Relaxed surfaces of Si (Fd-3m)

Miller indices refer to the conventional cell with roughly a = 14.7 Å. A slab's termination, or an adsorbate's site, needn't be the most stable one. Unless it was free, the lattice is the bulk crystal's, which may come from another functional.

A (511) slab (Si136), relaxed in r2SCAN:
136
Lattice="10.383 0 0 -5.1915 26.9759 0 0 0 25.8778" pbc="T T F"
Si 2.596 25.747 6.792
Si -2.596 24.805 7.7
Si -0.584 21.451 7.794
Si 5.775 21.451 7.794
Si 2.596 23.848 8.042
Si -2.596 22.518 8.094
Si 0.943 26.569 8.162
Si 4.248 26.569 8.162
Si 2.596 8.575 8.464
Si -0.573 15.886 8.466
Si 5.765 15.886 8.466
Si 1.471 12.404 8.59
Si 3.721 12.404 8.59
Si -0.526 3.691 8.679
Si 5.717 3.691 8.679
Si 0.489 17.772 8.894
Si 4.703 17.772 8.894
Si 0.586 23.102 8.98
Si 4.605 23.102 8.98
Si -4.509 25.106 9.049
Si -0.683 25.106 9.049
Si 1.121 10.229 9.113
Si 4.071 10.229 9.113
Si 7.787 4.517 9.214
Si 6.601 1.59 9.286
Si 8.973 1.59 9.286
Si -0.585 19.762 9.426
Si 5.777 19.762 9.426
Si -2.596 16.392 9.471
Si 7.787 8.696 9.732
Si 0.607 14.27 9.676
Si 4.584 14.27 9.676
Si 2.596 17.494 9.724
Si -2.596 18.707 10.066
Si 2.596 15.279 10.449
Si 7.787 6.495 10.464
Si 2.596 5.307 10.618
Si -0.666 9.706 10.582
Si 5.858 9.706 10.582
Si 2.596 7.633 10.695
Si 0.493 4.333 10.77
Si 4.699 4.333 10.77
Si 1.407 22.521 11.129
Si 3.785 22.521 11.129
Si -4.619 25.816 11.309
Si -0.572 25.816 11.309
Si 5.869 0.837 11.394
Si 9.706 0.837 11.394
Si -2.596 15.038 11.413
Si 0.646 20.313 11.397
Si 4.546 20.313 11.397
Si 2.596 18.984 11.535
Si -0.669 13.699 11.583
Si 5.86 13.699 11.583
Si -0.685 6.117 11.775
Si 5.876 6.117 11.775
Si 0.567 8.105 11.827
Si 4.625 8.105 11.827
Si -1.407 11.488 11.939
Si 6.598 11.488 11.939
Si 0.549 2.591 12.375
Si 4.642 2.591 12.375
Si -2.596 18.731 12.433
Si -2.596 26.318 12.408
Si 0.643 24.209 12.586
Si 4.548 24.209 12.586
Si 7.787 0.457 12.67
Si 2.596 15.347 12.816
Si 2.596 1.638 13.062
Si -2.596 16.527 13.208
Si -0.643 19.752 13.292
Si 5.835 19.752 13.292
Si 2.596 25.229 13.445
Si 0.549 14.394 13.503
Si 4.642 14.394 13.503
Si 2.596 17.643 13.469
Si 6.598 5.497 13.939
Si 8.976 5.497 13.939
Si 0.567 8.88 14.051
Si 4.625 8.88 14.051
Si -0.685 10.868 14.103
Si 5.876 10.868 14.103
Si 5.86 3.286 14.295
Si 9.714 3.286 14.295
Si -2.596 24.977 14.343
Si 7.787 1.947 14.465
Si -0.677 16.148 14.484
Si 5.869 16.148 14.484
Si -4.546 23.648 14.48
Si -0.646 23.648 14.48
Si 0.572 18.145 14.569
Si 4.619 18.145 14.569
Si -3.785 21.439 14.749
Si -1.407 21.439 14.749
Si 0.493 12.652 15.108
Si 4.699 12.652 15.108
Si 2.596 9.352 15.183
Si -0.666 7.279 15.295
Si 5.858 7.279 15.295
Si 2.596 11.678 15.26
Si 2.596 1.706 15.429
Si 7.787 10.49 15.414
Si 2.596 25.253 15.812
Si 7.787 8.289 16.145
Si 0.607 2.715 16.202
Si 4.584 2.715 16.202
Si -2.596 26.467 16.153
Si 7.787 0.593 16.407
Si 0.585 24.199 16.452
Si 4.606 24.199 16.452
Si -1.41 15.395 16.592
Si 6.601 15.395 16.592
Si 7.787 12.468 16.664
Si 1.121 6.756 16.765
Si 4.071 6.756 16.765
Si 0.683 18.855 16.829
Si 4.509 18.855 16.829
Si -0.586 20.858 16.898
Si 5.778 20.858 16.898
Si -4.703 26.189 16.984
Si -0.489 26.189 16.984
Si -0.526 13.294 17.199
Si 5.717 13.294 17.199
Si 1.471 4.581 17.288
Si 3.721 4.581 17.288
Si 5.765 1.098 17.412
Si 9.81 1.098 17.412
Si 2.596 8.41 17.413
Si -0.943 17.392 17.715
Si 6.135 17.392 17.715
Si -2.596 20.112 17.836
Si 2.596 21.443 17.783
Si 0.584 22.51 18.084
Si 4.608 22.51 18.084
Si 2.596 19.155 18.178
Si -2.596 18.214 19.086

A (310) slab (Si170), relaxed in r2SCAN:
170
Lattice="14.6838 0 0 0 23.2171 0 0 0 25.9886" pbc="T T F"
Si 5.685 0.258 6.798
Si 1.657 11.867 6.798
Si 4.894 2.366 7.331
Si 2.447 13.975 7.331
Si 5.491 7.999 7.664
Si 1.851 19.608 7.664
Si 8.436 3.172 7.903
Si 13.59 14.78 7.903
Si 7.43 1.103 8.046
Si 6.315 3.991 7.999
Si 14.596 12.712 8.046
Si 1.027 15.599 7.999
Si 1.685 6.83 8.142
Si 3.294 8.437 8.126
Si 5.657 18.438 8.142
Si 4.048 20.046 8.126
Si 3.125 3.135 8.405
Si 4.217 14.744 8.405
Si 2.628 10.64 8.625
Si 4.714 22.249 8.625
Si 5.412 5.969 8.874
Si 1.93 17.578 8.874
Si 14.272 1.442 8.986
Si 7.754 13.05 8.986
Si 3.162 5.32 9.167
Si 8.086 10.88 9.23
Si 4.18 16.929 9.167
Si 13.939 22.488 9.23
Si 6.204 9.531 9.292
Si 1.138 21.139 9.292
Si 12.058 9.713 9.397
Si 9.967 21.322 9.397
Si 1.8 1.737 9.659
Si 13.744 11.305 9.743
Si 5.542 13.345 9.659
Si 8.282 22.913 9.743
Si 4.587 11.202 9.811
Si 2.754 22.811 9.811
Si 0.615 7.776 10.002
Si 12.988 7.825 10.011
Si 6.727 19.385 10.002
Si 9.038 19.433 10.011
Si 9.181 3.393 10.145
Si 12.845 15.002 10.145
Si 11.412 4.001 10.229
Si 10.613 15.609 10.229
Si 1.011 10.101 10.268
Si 6.331 21.709 10.268
Si 10.022 10.245 10.361
Si 12.004 21.853 10.361
Si 12.9 2.299 10.645
Si 9.126 13.908 10.645
Si 6.312 6.147 11.061
Si 11.979 6.054 11.109
Si 10.047 17.663 11.109
Si 1.03 17.755 11.061
Si 9.234 1.265 11.22
Si 12.791 12.873 11.22
Si 6.821 8.431 11.297
Si 0.521 20.04 11.297
Si 11.49 0.633 11.499
Si 2.679 5.02 11.482
Si 10.535 12.242 11.499
Si 4.663 16.629 11.482
Si 8.284 4.991 11.641
Si 13.741 16.6 11.641
Si 1.786 2.855 11.758
Si 5.556 14.463 11.758
Si 9.078 8.747 11.934
Si 12.948 20.356 11.934
Si 1.015 6.619 12.03
Si 6.327 18.227 12.03
Si 4.118 10.991 12.123
Si 3.224 22.599 12.123
Si 9.966 6.579 12.212
Si 12.06 18.188 12.212
Si 14.223 3.177 12.377
Si 7.802 14.786 12.377
Si 1.873 10.349 12.456
Si 5.468 21.958 12.456
Si 13.723 5.467 12.624
Si 8.303 17.075 12.624
Si 4.636 5.609 12.661
Si 2.706 17.218 12.661
Si 5.468 9.287 12.994
Si 1.874 20.895 12.994
Si 2.706 1.356 13.327
Si 4.636 12.965 13.327
Si 8.303 1.498 13.365
Si 13.723 13.107 13.365
Si 1.873 8.224 13.533
Si 5.468 19.833 13.533
Si 7.802 3.788 13.612
Si 14.223 15.396 13.612
Si 12.06 0.386 13.777
Si 9.966 11.994 13.777
Si 4.118 7.583 13.865
Si 3.224 19.192 13.865
Si 6.327 0.347 13.958
Si 1.015 11.955 13.958
Si 9.078 9.826 14.055
Si 12.948 21.435 14.055
Si 5.556 4.11 14.23
Si 1.786 15.719 14.23
Si 13.741 1.974 14.348
Si 8.284 13.582 14.348
Si 4.663 1.945 14.507
Si 10.535 6.332 14.49
Si 2.679 13.554 14.507
Si 11.49 17.941 14.49
Si 6.821 10.142 14.692
Si 0.521 21.751 14.692
Si 12.791 5.7 14.769
Si 9.234 17.309 14.769
Si 1.03 0.818 14.927
Si 10.047 0.911 14.879
Si 6.312 12.427 14.927
Si 11.979 12.519 14.879
Si 9.126 4.666 15.343
Si 12.9 16.274 15.343
Si 10.022 8.329 15.628
Si 12.004 19.938 15.628
Si 1.011 8.473 15.72
Si 6.331 20.082 15.72
Si 10.613 2.964 15.76
Si 12.845 3.572 15.844
Si 11.412 14.573 15.76
Si 9.181 15.18 15.844
Si 12.988 10.749 15.978
Si 0.615 10.798 15.987
Si 6.727 22.406 15.987
Si 9.038 22.358 15.978
Si 13.744 7.269 16.246
Si 4.587 7.371 16.178
Si 8.282 18.878 16.246
Si 2.754 18.98 16.178
Si 5.542 5.229 16.33
Si 1.8 16.837 16.33
Si 12.058 8.861 16.592
Si 9.967 20.469 16.592
Si 6.204 9.043 16.696
Si 1.138 20.651 16.696
Si 4.18 1.645 16.821
Si 8.086 7.694 16.759
Si 3.162 13.253 16.821
Si 13.939 19.303 16.759
Si 7.754 5.523 17.003
Si 14.272 17.132 17.003
Si 1.93 0.996 17.115
Si 5.412 12.605 17.115
Si 2.628 7.933 17.364
Si 4.714 19.542 17.364
Si 4.217 3.83 17.583
Si 3.125 15.438 17.583
Si 5.657 0.135 17.847
Si 1.685 11.744 17.847
Si 14.596 5.862 17.943
Si 3.294 10.136 17.862
Si 7.43 17.47 17.943
Si 4.048 21.745 17.862
Si 1.027 2.975 17.99
Si 6.315 14.583 17.99
Si 13.59 3.794 18.086
Si 8.436 15.402 18.086
Si 5.491 10.574 18.324
Si 1.851 22.183 18.324
Si 2.447 4.599 18.658
Si 4.894 16.208 18.658
Si 1.657 6.707 19.19
Si 5.685 18.315 19.19

A (331) slab (Si136), relaxed in r2SCAN:
136
Lattice="10.383 0 0 5.1915 22.6293 0 0 0 29.6908" pbc="T T F"
Si 1.432 5.064 6.876
Si 3.751 5.063 6.879
Si 2.596 1.176 7.477
Si 1.189 2.987 7.776
Si 4.003 2.986 7.776
Si 4.519 6.444 8.602
Si 11.052 6.445 8.602
Si 5.69 8.425 8.585
Si 9.883 8.426 8.585
Si 4.637 10.311 9.044
Si 10.938 10.311 9.043
Si 7.788 1.977 9.114
Si 5.71 2.971 9.44
Si 9.865 2.971 9.44
Si 7.787 8.294 9.5
Si 2.594 7.29 9.652
Si 2.596 0.873 9.863
Si 2.596 9.632 9.858
Si 5.751 5.192 10.194
Si 9.823 5.191 10.194
Si 7.788 0.261 10.493
Si 6.692 13.554 10.566
Si 8.883 13.555 10.563
Si 5.71 20.428 10.588
Si 9.865 20.428 10.589
Si 7.788 21.295 10.591
Si 7.787 6.262 10.71
Si 5.862 11.406 10.669
Si 9.711 11.406 10.668
Si 0.669 1.637 10.985
Si 4.524 1.637 10.985
Si 7.787 10.114 10.953
Si 10.95 22.322 11.473
Si 15.009 22.322 11.473
Si 4.593 16.94 11.827
Si 10.983 16.941 11.827
Si 2.596 6.495 11.856
Si 5.819 15.018 12.113
Si 9.757 15.019 12.111
Si 4.509 5.187 12.203
Si 11.065 5.186 12.203
Si 2.596 10.276 12.164
Si 5.723 18.911 12.367
Si 9.853 18.912 12.369
Si 4.623 11.361 12.692
Si 10.951 11.361 12.691
Si 1.403 3.005 12.763
Si 3.789 3.005 12.763
Si 7.787 6.869 13.013
Si 12.98 16.695 12.966
Si 7.787 9.236 13.133
Si 7.788 15.85 13.119
Si 7.788 18.182 13.274
Si 2.595 8.265 13.394
Si 4.62 13.559 13.556
Si 10.954 13.559 13.554
Si 11.788 22.012 13.668
Si 14.171 22.012 13.668
Si 5.746 6.161 13.973
Si 9.829 6.16 13.974
Si 12.979 14.62 14.106
Si 5.836 10.001 14.232
Si 9.738 10.001 14.232
Si 11.085 19.827 14.161
Si 14.873 19.826 14.16
Si 12.979 18.495 14.469
Si 4.547 8.082 14.715
Si 11.026 8.081 14.715
Si 0.644 2.637 14.976
Si 4.548 2.638 14.976
Si 7.787 14.854 15.222
Si 5.836 0.718 15.459
Si 9.739 0.718 15.459
Si 5.893 13.522 15.531
Si 9.681 13.522 15.529
Si 7.787 18.728 15.585
Si 5.746 4.559 15.717
Si 9.829 4.559 15.718
Si 6.595 11.336 16.023
Si 8.978 11.336 16.023
Si 5.763 19.789 16.135
Si 9.812 19.789 16.136
Si 2.596 2.454 16.297
Si 12.978 15.166 16.417
Si 7.788 1.483 16.558
Si 12.978 17.498 16.572
Si 7.787 3.85 16.678
Si 7.786 16.654 16.725
Si 3.789 7.714 16.928
Si 11.785 7.714 16.928
Si 5.76 21.988 16.999
Si 9.816 21.988 17
Si 4.66 14.437 17.324
Si 10.913 14.437 17.322
Si 2.596 0.443 17.527
Si 4.51 5.533 17.487
Si 11.065 5.532 17.488
Si 4.564 18.33 17.578
Si 11.009 18.33 17.58
Si 2.596 4.224 17.835
Si 5.79 16.408 17.864
Si 9.783 16.408 17.864
Si 5.757 11.027 18.218
Si 9.816 11.027 18.218
Si 7.788 0.605 18.738
Si 4.523 9.082 18.706
Si 11.051 9.082 18.706
Si 7.787 4.457 18.981
Si 11.055 21.942 19.023
Si 14.904 21.943 19.022
Si 12.978 12.053 19.1
Si 4.673 12.92 19.102
Si 10.901 12.92 19.102
Si 11.883 19.794 19.127
Si 14.074 19.794 19.125
Si 7.787 10.459 19.197
Si 5.751 5.528 19.496
Si 9.824 5.527 19.497
Si 2.596 1.087 19.832
Si 2.595 9.846 19.828
Si 2.597 3.429 20.038
Si 7.788 2.425 20.191
Si 5.709 7.748 20.251
Si 9.864 7.748 20.251
Si 0.555 0.409 20.647
Si 4.637 0.408 20.648
Si 7.787 8.743 20.577
Si 5.692 2.293 21.106
Si 9.884 2.294 21.105
Si 4.522 4.274 21.089
Si 11.056 4.275 21.089
Si 4.002 7.732 21.915
Si 11.571 7.733 21.914
Si 2.596 9.543 22.214
Si 1.44 5.656 22.812
Si 3.759 5.655 22.815

A (331) slab (Si136), relaxed in r2SCAN:
136
Lattice="10.383 0 0 5.1915 22.6293 0 0 0 29.6908" pbc="T T F"
Si 11.535 5.253 6.547
Si 3.357 5.044 7.224
Si 2.516 1.271 7.441
Si 1.29 3.244 7.718
Si 4.049 2.961 7.771
Si 9.809 8.429 8.508
Si 11.045 6.487 8.554
Si 4.482 6.498 8.664
Si 5.599 8.528 8.659
Si 4.575 10.508 8.863
Si 7.875 2.063 9.112
Si 10.886 10.201 9.24
Si 5.752 3.006 9.408
Si 9.969 3.051 9.424
Si 7.739 8.317 9.501
Si 2.548 7.336 9.691
Si 2.635 0.892 9.816
Si 2.646 9.681 9.873
Si 5.744 5.217 10.195
Si 9.84 5.254 10.195
Si 8.96 13.65 10.319
Si 7.835 0.322 10.454
Si 9.963 20.413 10.546
Si 7.9 21.321 10.532
Si 7.781 6.286 10.71
Si 5.81 11.379 10.656
Si 9.653 11.464 10.714
Si 6.791 13.472 10.735
Si 5.836 20.505 10.763
Si 4.564 1.66 10.947
Si 0.717 1.658 10.952
Si 7.755 10.123 10.976
Si 11.008 22.343 11.43
Si 15.023 22.377 11.473
Si 4.561 16.922 11.691
Si 2.579 6.513 11.88
Si 10.954 16.902 11.933
Si 5.803 15.03 12.129
Si 9.721 14.964 12.08
Si 4.498 5.205 12.202
Si 11.057 5.202 12.214
Si 2.58 10.291 12.186
Si 9.857 18.916 12.35
Si 5.716 18.847 12.377
Si 1.423 3.015 12.746
Si 3.81 3.011 12.741
Si 4.61 11.366 12.706
Si 10.926 11.366 12.714
Si 7.781 6.876 13.019
Si 13.012 16.687 12.962
Si 7.792 15.839 13.119
Si 7.777 9.24 13.153
Si 7.803 18.172 13.263
Si 2.582 8.279 13.418
Si 4.613 13.563 13.573
Si 10.941 13.562 13.565
Si 11.802 22.009 13.639
Si 14.182 22.009 13.656
Si 5.737 6.17 13.975
Si 9.819 6.162 13.985
Si 12.968 14.621 14.117
Si 11.092 19.826 14.146
Si 14.875 19.816 14.147
Si 5.824 10.005 14.244
Si 9.724 10.004 14.259
Si 12.982 18.488 14.46
Si 4.535 8.087 14.736
Si 11.012 8.084 14.736
Si 0.657 2.632 14.954
Si 4.562 2.635 14.954
Si 7.784 14.86 15.231
Si 5.851 0.715 15.432
Si 9.751 0.714 15.447
Si 5.891 13.532 15.543
Si 9.674 13.523 15.545
Si 7.798 18.728 15.574
Si 9.838 4.549 15.716
Si 5.756 4.557 15.705
Si 6.584 11.339 16.034
Si 8.964 11.339 16.052
Si 5.77 19.785 16.117
Si 9.825 19.786 16.126
Si 2.609 2.44 16.272
Si 12.963 15.176 16.428
Si 7.798 1.48 16.538
Si 12.974 17.51 16.572
Si 7.794 3.844 16.672
Si 7.754 16.662 16.729
Si 3.769 7.704 16.945
Si 11.765 7.708 16.95
Si 5.773 21.982 16.985
Si 9.84 21.982 16.977
Si 10.909 14.432 17.341
Si 4.667 14.501 17.314
Si 2.612 0.428 17.505
Si 4.517 5.517 17.477
Si 11.076 5.514 17.489
Si 4.58 18.318 17.562
Si 11.045 18.384 17.611
Si 2.612 4.206 17.811
Si 9.813 16.446 17.757
Si 5.822 16.426 18
Si 5.743 10.971 18.218
Si 9.758 11.005 18.261
Si 7.819 0.596 18.715
Si 4.474 9.062 18.738
Si 11.01 9.06 18.743
Si 4.547 12.843 18.927
Si 7.794 4.433 18.981
Si 13.975 19.876 18.956
Si 11.113 21.884 18.977
Si 14.956 21.97 19.035
Si 10.803 12.936 19.145
Si 7.74 10.397 19.237
Si 12.866 12.028 19.158
Si 11.806 19.699 19.371
Si 5.734 5.465 19.496
Si 9.831 5.502 19.495
Si 2.546 1.038 19.818
Si 2.556 9.827 19.874
Si 2.644 3.383 20
Si 7.835 2.403 20.19
Si 5.605 7.668 20.266
Si 9.822 7.713 20.282
Si 4.689 0.518 20.45
Si 7.699 8.656 20.578
Si 0.617 0.212 20.827
Si 9.975 2.191 21.032
Si 11.093 4.221 21.026
Si 4.53 4.232 21.137
Si 5.765 2.29 21.183
Si 11.525 7.758 21.919
Si 3.901 7.475 21.973
Si 2.676 9.448 22.25
Si 1.835 5.675 22.467
Si 4.04 5.467 23.144

A (310) slab (Si170), relaxed in r2SCAN:
170
Lattice="14.6838 0 0 0 23.2171 0 0 0 26.8886" pbc="T T F"
Si 8.493 5.767 6.506
Si 13.009 2.686 7.226
Si 7.822 7.826 7.344
Si 11.685 22.684 7.392
Si 12.246 4.744 7.834
Si 6.545 5.583 7.854
Si 4.265 6.283 7.933
Si 5.667 8.122 8.054
Si 12.895 10.243 8.11
Si 1.305 5.54 8.341
Si 11.948 17.037 8.264
Si 10.074 5.504 8.406
Si 13.823 6.31 8.383
Si 0.046 3.585 8.488
Si 10.725 10.82 8.483
Si 9.81 22.124 8.64
Si 9.16 9.121 8.763
Si 12.017 1.321 8.961
Si 9.999 12.901 9.037
Si 12.153 21.171 9.133
Si 12.806 8.205 9.335
Si 6.461 1.605 9.367
Si 6.912 3.891 9.497
Si 0.835 13.087 9.455
Si 10.575 7.473 9.613
Si 11.676 18.913 9.639
Si 9.657 20.1 9.61
Si 13.6 11.841 9.691
Si 0.297 15.197 9.74
Si 8.412 0.398 9.862
Si 5.594 9.686 9.853
Si 4.72 11.832 10.008
Si 2.473 0.438 10.051
Si 9.17 4.106 10.075
Si 12.733 15.74 10.069
Si 0.828 2.115 10.208
Si 11.933 13.492 10.213
Si 1.573 21.637 10.168
Si 10.124 1.97 10.28
Si 4.13 6.298 10.305
Si 7.836 10.058 10.438
Si 1.899 5.706 10.628
Si 6.268 13.255 10.637
Si 13.95 21.806 10.594
Si 13.58 0.898 10.729
Si 8.391 12.344 10.659
Si 3.305 17.935 10.741
Si 4.647 0.991 10.779
Si 2.663 12.536 10.795
Si 5.42 17.326 10.756
Si 1.814 16.234 11.11
Si 5.49 4.629 11.183
Si 4.653 8.275 11.469
Si 13.68 8.45 11.512
Si 2.66 20.036 11.49
Si 8.38 20.122 11.572
Si 1.867 3.593 11.706
Si 14.18 10.731 11.708
Si 5.429 15.156 11.673
Si 7.824 22.396 11.788
Si 10.043 7.323 11.915
Si 3.177 14.524 11.949
Si 4.115 2.936 12.002
Si 12.028 18.926 11.997
Si 0.972 7.31 12.076
Si 6.38 18.96 12.099
Si 9.132 5.172 12.196
Si 12.892 16.765 12.221
Si 8.35 8.921 12.443
Si 1.743 11.038 12.367
Si 5.57 22.73 12.39
Si 11.485 13.296 12.537
Si 10.542 1.726 12.598
Si 2.676 8.889 12.601
Si 4.677 20.571 12.631
Si 13.657 20.559 12.569
Si 6.882 5.482 12.841
Si 9.249 12.637 12.85
Si 0.466 17.092 12.824
Si 12.777 1.093 12.944
Si 6.372 7.773 13.027
Si 11.997 7.914 13.096
Si 0.972 19.398 13.064
Si 10.059 19.568 13.134
Si 12.828 11.588 13.408
Si 9.197 0.021 13.481
Si 10.028 3.694 13.793
Si 11.967 15.257 13.754
Si 6.369 15.427 13.825
Si 0.97 3.836 13.861
Si 9.249 10.515 13.944
Si 0.46 6.126 14.048
Si 12.776 22.188 14.039
Si 6.876 17.733 14.064
Si 4.665 2.72 14.288
Si 11.484 9.883 14.291
Si 2.665 14.255 14.258
Si 8.368 14.267 14.32
Si 13.675 2.688 14.445
Si 10.541 21.529 14.351
Si 5.599 0.571 14.522
Si 1.772 12.096 14.498
Si 12.894 6.436 14.693
Si 9.133 18.061 14.668
Si 6.37 4.299 14.812
Si 0.962 15.866 14.79
Si 3.227 8.672 14.887
Si 9.997 15.9 14.891
Si 4.165 20.302 14.94
Si 11.982 4.286 14.973
Si 14.201 12.43 15.101
Si 7.846 0.878 15.18
Si 5.475 8.016 15.183
Si 1.913 19.67 15.216
Si 13.646 14.703 15.317
Si 8.345 3.158 15.377
Si 2.689 3.333 15.419
Si 4.682 14.789 15.398
Si 1.852 6.98 15.706
Si 5.528 18.592 15.779
Si 2.695 10.617 16.109
Si 4.037 16.891 16.148
Si 1.922 17.5 16.133
Si 4.679 22.289 16.094
Si 8.445 10.71 16.16
Si 13.634 22.482 16.23
Si 5.443 5.902 16.261
Si 8.076 13.02 16.294
Si 1.073 21.571 16.252
Si 14.189 1.551 16.45
Si 3.212 5.311 16.584
Si 11.902 9.639 16.609
Si 6.514 9.494 16.681
Si 5.769 13.189 16.72
Si 10.093 21.334 16.676
Si 12.856 7.502 16.814
Si 4.869 11.171 16.837
Si 9.293 19.085 16.82
Si 2.622 22.994 16.881
Si 1.748 1.923 17.036
Si 13.614 11.211 17.027
Si 7.045 19.628 17.149
Si 10.35 15.913 17.249
Si 8.426 22.985 17.197
Si 11.451 4.135 17.276
Si 12.368 14.725 17.278
Si 0.43 7.717 17.392
Si 6.507 21.738 17.434
Si 0.881 10.004 17.522
Si 9.22 3.404 17.554
Si 9.872 13.655 17.755
Si 10.008 10.288 17.928
Si 12.026 21.925 17.852
Si 12.866 2.487 18.126
Si 12.215 12.701 18.249
Si 11.301 0.788 18.405
Si 7.296 8.024 18.401
Si 8.203 5.298 18.506
Si 6.037 6.069 18.548
Si 11.952 6.104 18.483
Si 10.078 17.789 18.625
Si 9.13 1.365 18.779
Si 1.675 3.487 18.835
Si 3.077 5.326 18.955
Si 0.797 6.026 19.035
Si 9.779 6.864 19.055
Si 14.204 3.783 19.544
Si 10.341 12.142 19.497
Si 9.017 8.923 19.663
Si 13.533 5.841 20.382

A (310) slab (Si170), relaxed in r2SCAN:
170
Lattice="14.6838 0 0 0 23.2171 0 0 0 26.8886" pbc="T T F"
Si 8.481 5.753 6.506
Si 13.014 2.68 7.225
Si 7.802 7.81 7.337
Si 11.682 22.681 7.392
Si 12.244 4.735 7.841
Si 6.542 5.56 7.86
Si 4.26 6.268 7.94
Si 5.651 8.111 8.058
Si 12.865 10.246 8.19
Si 1.315 5.529 8.342
Si 11.942 17.052 8.262
Si 10.074 5.496 8.405
Si 13.83 6.291 8.373
Si 0.053 3.574 8.489
Si 10.687 10.809 8.458
Si 9.806 22.142 8.646
Si 9.142 9.102 8.756
Si 12.018 1.32 8.962
Si 10.009 12.881 9.078
Si 12.145 21.179 9.141
Si 6.44 1.582 9.289
Si 12.813 8.173 9.34
Si 0.871 13.079 9.387
Si 6.91 3.867 9.501
Si 10.572 7.467 9.609
Si 11.671 18.918 9.643
Si 9.658 20.112 9.61
Si 13.622 11.87 9.709
Si 5.585 9.685 9.85
Si 0.296 15.164 9.785
Si 8.399 0.412 9.86
Si 4.714 11.832 10.014
Si 2.479 0.433 10.061
Si 9.168 4.103 10.075
Si 12.738 15.757 10.064
Si 0.833 2.108 10.211
Si 11.949 13.51 10.22
Si 1.569 21.637 10.166
Si 10.124 1.97 10.279
Si 4.131 6.295 10.312
Si 7.83 10.051 10.435
Si 1.899 5.702 10.631
Si 6.257 13.257 10.639
Si 13.947 21.807 10.6
Si 13.581 0.899 10.731
Si 8.374 12.339 10.671
Si 5.425 17.327 10.741
Si 3.309 17.939 10.743
Si 4.66 0.993 10.761
Si 2.655 12.54 10.792
Si 1.82 16.238 11.119
Si 5.492 4.625 11.181
Si 4.652 8.276 11.471
Si 13.683 8.449 11.514
Si 2.656 20.039 11.491
Si 8.378 20.126 11.571
Si 1.868 3.589 11.707
Si 14.183 10.731 11.713
Si 5.426 15.163 11.671
Si 7.823 22.399 11.783
Si 10.044 7.323 11.913
Si 4.117 2.931 11.996
Si 3.176 14.523 11.953
Si 12.027 18.926 12
Si 0.975 7.308 12.079
Si 6.376 18.961 12.092
Si 9.132 5.172 12.195
Si 12.895 16.767 12.223
Si 8.35 8.919 12.442
Si 1.745 11.039 12.37
Si 5.569 22.733 12.384
Si 11.487 13.296 12.54
Si 10.541 1.727 12.597
Si 2.678 8.89 12.605
Si 4.676 20.574 12.626
Si 13.658 20.557 12.572
Si 6.881 5.483 12.839
Si 0.469 17.092 12.832
Si 12.777 1.096 12.946
Si 9.25 12.637 12.852
Si 6.372 7.774 13.027
Si 11.996 7.913 13.095
Si 0.973 19.397 13.067
Si 10.056 19.567 13.134
Si 12.83 11.587 13.412
Si 9.196 0.022 13.477
Si 10.029 3.696 13.793
Si 11.969 15.259 13.754
Si 6.369 15.428 13.822
Si 0.97 3.835 13.861
Si 9.249 10.513 13.943
Si 0.461 6.126 14.05
Si 12.776 22.189 14.037
Si 6.873 17.734 14.057
Si 4.664 2.719 14.283
Si 11.485 9.882 14.292
Si 2.666 14.251 14.262
Si 8.368 14.269 14.317
Si 10.539 21.53 14.348
Si 13.675 2.689 14.447
Si 5.597 0.57 14.519
Si 1.773 12.093 14.505
Si 12.894 6.436 14.694
Si 9.13 18.058 14.666
Si 6.367 4.3 14.81
Si 0.966 15.865 14.796
Si 3.224 8.677 14.893
Si 9.999 15.899 14.889
Si 4.166 20.302 14.935
Si 11.982 4.286 14.976
Si 14.203 12.427 15.106
Si 7.843 0.878 15.176
Si 5.474 8.02 15.181
Si 1.916 19.663 15.217
Si 13.647 14.7 15.317
Si 8.342 3.16 15.375
Si 2.69 3.333 15.417
Si 4.686 14.787 15.398
Si 1.85 6.984 15.708
Si 5.522 18.588 15.77
Si 2.682 10.616 16.128
Si 4.033 16.887 16.146
Si 1.917 17.498 16.148
Si 4.686 22.286 16.096
Si 8.445 10.709 16.157
Si 1.085 21.568 16.249
Si 13.652 22.487 16.218
Si 5.443 5.906 16.257
Si 8.078 13.019 16.289
Si 14.196 1.558 16.454
Si 3.211 5.314 16.577
Si 11.902 9.639 16.61
Si 6.509 9.501 16.677
Si 5.773 13.189 16.722
Si 10.077 21.316 16.668
Si 12.857 7.506 16.814
Si 4.863 11.175 16.828
Si 9.287 19.069 16.825
Si 2.628 22.994 16.875
Si 1.757 1.923 17.039
Si 13.627 11.196 17.029
Si 7.046 19.662 17.103
Si 10.354 15.907 17.245
Si 8.404 22.955 17.18
Si 11.454 4.141 17.28
Si 12.368 14.713 17.279
Si 0.432 7.741 17.387
Si 9.213 3.436 17.548
Si 6.471 21.746 17.502
Si 0.902 10.027 17.599
Si 9.881 13.646 17.747
Si 12.016 21.944 17.811
Si 10.008 10.288 17.926
Si 12.883 2.506 18.133
Si 12.219 12.684 18.243
Si 11.339 0.8 18.43
Si 7.289 8.035 18.4
Si 8.195 5.317 18.516
Si 6.027 6.079 18.547
Si 11.952 6.113 18.484
Si 10.083 17.773 18.627
Si 9.161 1.363 18.699
Si 1.691 3.498 18.831
Si 3.082 5.341 18.949
Si 0.8 6.048 19.028
Si 9.781 6.873 19.048
Si 10.343 12.144 19.497
Si 14.224 3.799 19.552
Si 9.012 8.929 19.664
Si 13.545 5.855 20.383
